Relaxed crystal structures

ZrIrCu (Cmcm), relaxed in r2SCAN:
{"group": "Cmcm", "cell": {"a": 4.193, "b": 9.189, "c": 5.092}, "sites": [["Zr", "4c", 0, 0.2885, 0.25], ["Ir", "4c", 0, 0.5993, 0.25], ["Cu", "4a", 0, 0, 0]]}

ZrIrCu (Imma), relaxed in r2SCAN:
{"group": "Imma", "cell": {"a": 4.839, "b": 5.387, "c": 7.216}, "sites": [["Zr", "4e", 0, 0.25, 0.1209], ["Ir", "4b", 0, 0, 0.5], ["Cu", "4d", 0.25, 0.25, 0.75]]}
